Relaxed surfaces of BeTe (F-43m)

Miller indices refer to the conventional cell with roughly a = 5.6 Å. A slab's termination, or an adsorbate's site, needn't be the most stable one. Unless it was free, the lattice is the bulk crystal's, which may come from another functional.

A (110) slab (11 Be and 11 Te atoms), relaxed in r2SCAN+rVV10 with the first 6 atoms held:
22
Lattice="3.9869 0 0 0 5.6383 0 0 0 34.1944" pbc="T T F"
Be 0 0 15.104
Te 1.993 1.41 15.104
Be 1.993 2.819 17.097
Te 0 4.229 17.097
Be 0 0 19.091
Te 1.993 1.41 19.091
Te 1.993 1.486 6.974
Be 0 0.364 7.597
Be 1.993 2.782 9.059
Te 0 4.196 9.134
Te 1.993 1.401 11.104
Be 0 5.623 11.133
Be 1.993 2.808 13.103
Te 0 4.218 13.118
Be 1.993 2.808 21.091
Te 0 4.218 21.077
Te 1.993 1.401 23.091
Be 0 5.623 23.061
Be 1.993 2.782 25.136
Te 0 4.196 25.06
Be 0 0.364 26.597
Te 1.993 1.486 27.22
